Relaxed structures: Fddd Sc2S3(001) on P42/mmc PtS(101)

2 cells of Sc2S3(001) on 3 of PtS(101), with [100] along [10-1]; the film is strained by +0.4% and −4.7% in the plane and +1.5% along its normal. The learned potential PET-MAD placed the film on the substrate, for up to three pairs of terminations. DFT then relaxed up to 6 Å on each side of the interface, with the rest of the substrate held and the rest of the film rigid, and the same atoms of each slab alone.

The interface (48 Pt, 96 S and 32 Sc atoms), relaxed in r2SCAN+rVV10:
176
Lattice="0 7.0396 0 -10.4293 0 0 0 0 60.48" pbc="T T F"
S -6.953 3.448 7.825
S -3.477 3.448 7.825
S -0.001 3.448 7.825
Pt -8.692 2.14 8.616
Pt -5.215 2.14 8.616
Pt -1.739 2.14 8.616
Pt -10.427 5.553 8.633
Pt -6.95 5.553 8.633
Pt -3.474 5.553 8.633
S -6.952 0.762 9.281
S -3.476 0.762 9.281
S 0.001 0.762 9.281
S -10.428 5.122 10.836
S -6.951 5.122 10.836
S -3.475 5.122 10.836
Pt -6.953 0.27 11.554
Pt -3.476 0.27 11.554
Pt 0 0.27 11.554
Pt -8.689 3.781 11.55
Pt -5.213 3.781 11.55
Pt -1.736 3.781 11.55
S -10.428 2.452 12.312
S -6.951 2.452 12.312
S -3.475 2.452 12.312
S -6.953 6.826 13.817
S -3.476 6.826 13.817
S 0 6.826 13.817
Pt -6.953 1.975 14.573
Pt -3.476 1.975 14.573
Pt 0 1.975 14.573
Pt -8.691 5.495 14.573
Pt -5.215 5.495 14.573
Pt -1.738 5.495 14.573
S -6.953 4.164 15.329
S -3.476 4.164 15.329
S 0 4.164 15.329
S -6.953 1.503 16.84
S -3.476 1.503 16.84
S 0 1.503 16.84
Pt -8.691 0.172 17.596
Pt -5.215 0.172 17.596
Pt -1.738 0.172 17.596
Pt -6.953 3.692 17.596
Pt -3.476 3.692 17.596
Pt 0 3.692 17.596
S -6.953 5.881 18.352
S -3.476 5.881 18.352
S 0 5.881 18.352
S -6.953 3.22 19.863
S -3.476 3.22 19.863
S 0 3.22 19.863
Pt -8.691 1.889 20.619
Pt -5.215 1.889 20.619
Pt -1.738 1.889 20.619
Pt -6.953 5.409 20.619
Pt -3.476 5.409 20.619
Pt 0 5.409 20.619
S -6.953 0.558 21.375
S -3.476 0.558 21.375
S 0 0.558 21.375
S -6.953 4.937 22.886
S -3.476 4.937 22.886
S 0 4.937 22.886
Pt -6.953 0.086 23.642
Pt -3.476 0.086 23.642
Pt 0 0.086 23.642
Pt -8.691 3.606 23.642
Pt -5.215 3.606 23.642
Pt -1.738 3.606 23.642
S -6.953 2.275 24.397
S -3.476 2.275 24.397
S 0 2.275 24.397
S -10.406 6.654 25.922
S -6.963 6.654 25.92
S -3.47 6.668 25.913
Pt -10.4 1.817 26.668
Pt -6.981 1.812 26.67
Pt -3.469 1.832 26.664
Pt -8.681 5.322 26.748
Pt -5.202 5.349 26.725
Pt -1.733 5.344 26.725
S -3.47 3.985 27.449
S -6.91 3.975 27.457
S -0.02 3.976 27.472
S -10.333 1.321 28.906
S -7.031 1.307 28.912
S -3.49 1.359 28.909
Pt -5.231 6.963 29.384
Pt -1.715 6.981 29.391
Pt -8.685 6.93 29.543
Pt -10.194 3.508 29.707
Pt -7.264 3.511 29.7
Pt -3.494 3.562 29.693
S -3.48 5.733 30.094
S -0.057 5.659 30.293
S -6.878 5.668 30.353
S -8.653 3.371 31.807
S -3.618 3.553 32.185
Sc -6.092 3.794 32.238
Sc -0.921 0.064 32.329
S -8.822 0.105 32.449
S -3.412 0.193 32.471
Sc -8.748 1.887 34.041
S -6.143 1.98 34.006
S -0.904 1.912 34.08
S -6.152 5.441 34.08
Sc -3.498 5.434 34.082
S -0.899 5.36 34.109
Sc -8.752 5.465 34.145
Sc -3.512 1.903 34.15
S -8.795 0.15 35.943
S -8.681 3.643 35.906
Sc -6.141 3.659 35.934
S -3.594 3.678 35.941
S -3.455 0.126 35.96
Sc -0.913 0.151 35.973
Sc -8.737 1.905 37.826
Sc -3.523 5.425 37.826
S -6.191 1.919 37.854
S -0.857 1.888 37.852
S -6.071 5.408 37.852
S -0.977 5.439 37.854
S -8.736 0.145 39.682
Sc -6.131 0.144 39.66
S -3.525 0.146 39.681
Sc -0.914 0.145 39.704
S -8.739 3.665 39.681
Sc -6.129 3.664 39.704
S -3.521 3.665 39.682
Sc -0.916 3.664 39.66
Sc -8.739 1.907 41.537
S -6.192 1.887 41.511
S -0.857 1.921 41.51
S -6.072 5.441 41.51
Sc -3.524 5.426 41.537
S -0.978 5.407 41.511
Sc -6.133 0.145 43.424
Sc -0.918 3.665 43.424
S -3.587 0.128 43.452
S -8.677 0.164 43.452
S -8.802 3.648 43.452
S -3.462 3.683 43.452
Sc -8.739 1.905 45.304
S -6.131 1.906 45.28
Sc -3.521 1.905 45.258
S -0.916 1.905 45.282
Sc -8.736 5.424 45.258
S -6.13 5.424 45.282
Sc -3.524 5.425 45.304
S -0.916 5.425 45.28
S -8.68 0.129 47.109
Sc -6.131 0.146 47.136
S -3.584 0.16 47.109
S -3.466 3.649 47.109
S -8.799 3.68 47.109
Sc -0.917 3.666 47.136
S -6.063 1.896 49.043
Sc -3.525 1.905 48.961
S -0.986 1.916 49.046
Sc -8.74 5.425 48.961
S -6.2 5.435 49.046
S -0.849 5.416 49.043
S -3.518 0.098 50.809
S -8.751 0.197 50.807
S -8.732 3.618 50.809
S -3.537 3.717 50.807
Sc -6.133 0.148 50.925
Sc -0.918 0.147 50.918
Sc -6.133 3.667 50.918
Sc -0.919 3.667 50.925
Sc -3.524 1.908 52.435
Sc -8.739 5.428 52.435
S -5.945 1.913 52.727
S -1.104 1.9 52.73
S -6.319 5.42 52.73
S -0.73 5.432 52.727

The strained slab of Fddd Sc2S3(001) alone (48 S and 32 Sc atoms), relaxed in r2SCAN+rVV10:
80
Lattice="0 7.0396 0 -10.4293 0 0 0 0 33.6" pbc="T T F"
S -8.911 0.11 6.552
S -3.322 0.123 6.554
S -8.536 3.643 6.554
S -3.696 3.63 6.552
Sc -0.902 0.119 6.846
Sc -6.115 3.639 6.846
Sc -8.724 1.878 8.358
Sc -3.51 1.877 8.36
Sc -8.724 5.397 8.361
Sc -3.509 5.397 8.358
S -6.109 1.827 8.472
S -0.913 1.929 8.475
S -0.893 5.347 8.472
S -6.127 5.449 8.475
S -8.791 0.126 10.235
S -3.44 0.106 10.238
S -8.655 3.626 10.238
S -3.576 3.645 10.235
Sc -0.901 0.116 10.32
Sc -6.115 3.635 10.32
Sc -8.723 1.877 12.144
Sc -3.508 5.397 12.144
S -6.177 1.891 12.173
S -0.842 1.86 12.171
S -6.057 5.38 12.171
S -0.962 5.41 12.173
S -8.722 0.117 14
Sc -6.116 0.115 13.978
S -3.51 0.117 14
Sc -0.9 0.116 14.023
S -8.725 3.637 14
Sc -6.114 3.636 14.023
S -3.507 3.636 14
Sc -0.902 3.635 13.978
S -6.178 1.858 15.829
S -0.842 1.892 15.828
S -6.057 5.412 15.828
S -0.963 5.378 15.829
Sc -8.725 1.878 15.855
Sc -3.51 5.398 15.855
Sc -6.118 0.117 17.743
Sc -0.903 3.637 17.743
S -8.662 0.135 17.77
S -3.572 0.099 17.77
S -8.787 3.619 17.77
S -3.448 3.655 17.77
Sc -8.724 1.876 19.622
S -6.116 1.877 19.598
Sc -3.507 1.876 19.576
S -0.901 1.876 19.601
Sc -8.722 5.396 19.576
S -6.116 5.396 19.601
Sc -3.51 5.396 19.622
S -0.902 5.397 19.598
S -8.666 0.101 21.427
S -3.57 0.131 21.428
S -3.451 3.62 21.427
S -8.784 3.651 21.428
Sc -6.117 0.117 21.455
Sc -0.902 3.637 21.455
Sc -3.511 1.877 23.28
Sc -8.725 5.397 23.28
S -6.049 1.867 23.361
S -0.971 1.887 23.364
S -6.186 5.407 23.364
S -0.834 5.387 23.361
S -3.503 0.07 25.128
S -8.737 0.169 25.125
S -8.718 3.589 25.128
S -3.522 3.689 25.125
Sc -6.119 0.119 25.243
Sc -0.904 0.119 25.236
Sc -6.119 3.639 25.236
Sc -0.904 3.639 25.243
Sc -3.51 1.88 26.754
Sc -8.725 5.399 26.754
S -5.93 1.884 27.045
S -1.089 1.872 27.048
S -6.304 5.391 27.048
S -0.716 5.404 27.045
